Relaxed surfaces of LiBC7 (Pnma)

Miller indices refer to the conventional cell with roughly a = 17.4 Å, b = 2.5 Å, c = 7.2 Å. A slab's termination, or an adsorbate's site, needn't be the most stable one. Unless it was free, the lattice is the bulk crystal's, which may come from another functional.

A (001) slab (8 B, 56 C and 8 Li atoms), relaxed in r2SCAN:
72
Lattice="2.5175 0 0 0 17.4723 0 0 0 28.6716" pbc="T T F"
Li 1.888 3.181 7.246
B 0.629 12.647 8.53
C 1.888 13.436 8.564
C 1.888 14.845 8.596
C 0.629 15.559 8.618
C 1.888 0.204 8.69
C 1.888 1.619 8.739
C 1.888 8.961 8.732
C 1.888 10.387 8.687
C 0.629 11.102 8.66
C 0.629 16.971 8.668
C 0.629 2.348 8.761
C 1.888 6.122 8.804
C 0.629 6.839 8.79
C 0.629 8.262 8.751
B 0.629 3.894 8.884
C 1.888 4.689 8.855
Li 1.888 12.039 10.404
Li 0.629 5.388 10.743
C 0.629 12.651 12.322
B 1.888 13.441 12.318
C 0.629 8.386 12.442
C 1.888 9.087 12.424
C 1.888 10.505 12.384
C 0.629 11.223 12.367
C 1.888 14.981 12.421
C 0.629 15.697 12.437
C 1.888 0.348 12.491
C 1.888 1.768 12.535
C 1.888 6.246 12.492
C 0.629 6.964 12.475
C 0.629 17.121 12.472
C 0.629 2.486 12.551
C 0.629 3.916 12.598
B 1.888 4.707 12.6
Li 0.629 14.155 14.193
Li 1.888 3.317 14.478
B 0.629 12.765 16.071
C 1.888 13.557 16.073
C 1.888 14.987 16.12
C 0.629 15.704 16.137
C 1.888 0.351 16.199
C 1.888 1.775 16.235
C 0.629 8.386 16.247
C 1.888 9.086 16.23
C 1.888 10.509 16.196
C 0.629 11.226 16.179
C 0.629 17.124 16.18
C 0.629 2.491 16.25
C 1.888 4.821 16.35
C 1.888 6.249 16.304
C 0.629 6.967 16.288
B 0.629 4.031 16.354
Li 1.888 12.084 17.929
Li 0.629 5.433 18.267
C 0.629 12.784 19.816
B 1.888 13.578 19.788
C 0.629 8.511 19.94
C 1.888 9.211 19.921
C 1.888 10.633 19.882
C 0.629 11.35 19.867
C 1.888 15.124 19.911
C 0.629 15.853 19.933
C 1.888 0.501 20.004
C 1.888 6.37 20.012
C 0.629 7.085 19.985
C 0.629 17.269 19.981
C 1.888 1.913 20.054
C 0.629 2.628 20.076
C 0.629 4.037 20.108
B 1.888 4.825 20.141
Li 0.629 14.291 21.425

A (001) slab (8 B, 56 C and 8 Li atoms), relaxed in r2SCAN:
72
Lattice="2.5175 0 0 0 17.4723 0 0 0 29.3279" pbc="T T F"
Li 0.629 14.325 7.325
B 0.629 12.802 8.9
C 1.888 13.602 8.894
C 1.888 10.554 9.016
C 0.629 11.272 8.996
C 1.888 15.042 8.963
C 0.629 15.765 8.981
C 0.629 17.188 9.035
C 1.888 0.413 9.063
C 1.888 1.842 9.114
C 0.629 2.542 9.137
C 0.629 7.022 9.144
C 0.629 8.435 9.091
C 1.888 9.136 9.064
B 0.629 4.084 9.166
C 1.888 4.878 9.206
C 1.888 6.3 9.162
Li 1.888 12.034 10.81
Li 0.629 5.463 11.032
C 0.629 12.689 12.631
B 1.888 13.481 12.627
C 1.888 10.541 12.714
C 0.629 11.259 12.692
C 1.888 15.02 12.729
C 1.888 0.387 12.824
C 0.629 6.998 12.839
C 0.629 8.422 12.793
C 1.888 9.121 12.768
C 0.629 15.736 12.752
C 0.629 17.159 12.799
C 1.888 1.805 12.878
C 0.629 2.523 12.899
C 1.888 6.282 12.86
C 0.629 3.952 12.958
B 1.888 4.743 12.958
Li 0.629 14.17 14.524
Li 1.888 3.303 14.804
B 0.629 12.729 16.37
C 1.888 13.52 16.37
C 1.888 14.949 16.428
C 0.629 15.667 16.45
C 1.888 0.313 16.529
C 1.888 9.051 16.535
C 1.888 10.475 16.489
C 0.629 11.19 16.468
C 0.629 17.086 16.504
C 1.888 1.736 16.576
C 0.629 2.453 16.598
C 1.888 6.214 16.636
C 0.629 6.932 16.614
C 0.629 8.352 16.56
B 0.629 3.991 16.7
C 1.888 4.784 16.697
Li 1.888 12.01 18.296
Li 0.629 5.438 18.518
C 0.629 12.595 20.122
C 1.888 9.037 20.237
C 1.888 10.45 20.184
C 0.629 11.173 20.166
B 1.888 13.388 20.162
C 1.888 14.93 20.191
C 0.629 15.63 20.214
C 1.888 0.284 20.293
C 1.888 1.708 20.347
C 1.888 6.201 20.332
C 0.629 6.918 20.312
C 0.629 8.336 20.264
C 0.629 17.06 20.265
C 0.629 2.43 20.365
C 0.629 3.87 20.434
B 1.888 4.67 20.428
Li 1.888 3.147 22.003

A (001) slab (16 B, 112 C and 16 Li atoms), relaxed in r2SCAN:
144
Lattice="5.0351 0 0 0 17.4723 0 0 0 29.3279" pbc="T T F"
Li 0.629 14.214 7.342
Li 4.405 3.308 7.515
B 0.629 12.756 8.946
B 3.147 12.761 8.889
C 1.889 13.546 8.926
C 4.404 13.545 8.926
C 1.888 0.345 8.995
C 4.406 0.338 8.996
C 1.888 1.768 9.024
C 4.406 1.765 9.046
C 1.888 10.501 9.026
C 4.405 10.502 9.025
C 0.629 11.214 9.018
C 3.147 11.22 9.004
C 1.893 14.974 8.954
C 4.4 14.975 8.954
C 0.629 15.693 8.963
C 3.147 15.693 8.953
C 0.629 17.117 8.981
C 3.147 17.11 8.983
C 0.632 2.479 9.056
C 3.144 2.48 9.056
B 0.64 4.019 9.148
B 3.136 4.018 9.149
C 4.406 4.805 9.122
C 1.888 6.241 9.129
C 4.406 6.242 9.104
C 0.627 6.96 9.105
C 3.149 6.96 9.104
C 0.629 8.379 9.071
C 3.147 8.379 9.069
C 1.888 9.078 9.056
C 4.405 9.078 9.053
C 1.888 4.819 9.186
Li 1.891 12.045 10.798
Li 4.403 12.043 10.798
Li 0.628 5.408 11.026
Li 3.148 5.408 11.026
C 1.888 10.495 12.723
C 4.406 10.495 12.722
C 0.629 11.214 12.711
C 3.147 11.213 12.71
C 0.629 12.643 12.67
C 3.147 12.643 12.668
B 1.888 13.434 12.67
B 4.406 13.434 12.67
C 1.888 0.34 12.814
C 4.406 0.34 12.813
C 1.888 6.236 12.81
C 4.406 6.236 12.808
C 0.63 6.953 12.795
C 3.147 6.953 12.795
C 0.629 8.376 12.769
C 3.147 8.376 12.769
C 1.888 9.076 12.755
C 4.406 9.076 12.755
C 1.888 14.973 12.762
C 4.406 14.973 12.762
C 0.629 15.69 12.773
C 3.147 15.69 12.773
C 0.629 17.113 12.798
C 3.147 17.113 12.798
C 1.888 1.76 12.851
C 4.406 1.76 12.85
C 0.629 2.477 12.865
C 3.147 2.477 12.865
C 0.63 3.906 12.909
C 3.147 3.906 12.909
B 1.888 4.698 12.908
B 4.406 4.697 12.906
Li 3.147 14.164 14.55
Li 0.63 14.166 14.55
Li 1.888 3.306 14.778
Li 4.405 3.309 14.778
B 0.629 12.775 16.42
B 3.147 12.775 16.422
C 1.888 13.566 16.419
C 4.406 13.566 16.419
C 1.888 0.359 16.53
C 4.406 0.359 16.529
C 1.888 10.519 16.532
C 4.406 10.519 16.533
C 0.629 11.236 16.518
C 3.147 11.236 16.52
C 1.888 14.995 16.463
C 4.406 14.995 16.463
C 0.629 15.713 16.477
C 3.147 15.713 16.477
C 0.629 17.132 16.514
C 3.147 17.132 16.515
C 1.888 1.782 16.555
C 4.406 1.782 16.555
C 0.629 2.499 16.566
C 3.147 2.499 16.566
C 1.888 6.259 16.617
C 4.406 6.259 16.618
C 0.629 6.977 16.605
C 3.147 6.977 16.606
C 0.629 8.396 16.573
C 3.147 8.396 16.573
C 1.888 9.096 16.559
C 4.406 9.096 16.559
B 0.629 4.038 16.658
B 3.147 4.038 16.658
C 1.888 4.83 16.658
C 4.406 4.83 16.66
Li 1.889 12.064 18.302
Li 4.405 12.064 18.302
Li 0.626 5.427 18.53
Li 3.15 5.429 18.53
C 0.629 12.653 20.142
C 1.89 10.512 20.223
C 4.404 10.512 20.224
C 0.63 11.232 20.199
C 3.147 11.23 20.224
C 3.147 12.667 20.206
B 1.878 13.454 20.18
B 4.416 13.454 20.179
C 1.888 0.355 20.347
C 4.406 0.362 20.345
C 1.888 6.258 20.31
C 4.406 6.252 20.324
C 0.629 6.972 20.302
C 3.147 6.97 20.303
C 0.629 8.394 20.271
C 3.147 8.394 20.275
C 1.889 9.093 20.257
C 4.405 9.094 20.259
C 1.885 14.993 20.272
C 4.408 14.992 20.272
C 0.629 15.704 20.304
C 3.147 15.707 20.282
C 0.63 17.127 20.332
C 3.147 17.135 20.332
C 1.888 1.78 20.365
C 4.406 1.779 20.375
C 0.624 2.498 20.374
C 3.152 2.498 20.374
C 0.628 3.927 20.402
C 3.148 3.927 20.402
B 1.888 4.716 20.382
B 4.406 4.711 20.439
Li 3.148 14.164 21.813
Li 1.888 3.259 21.986
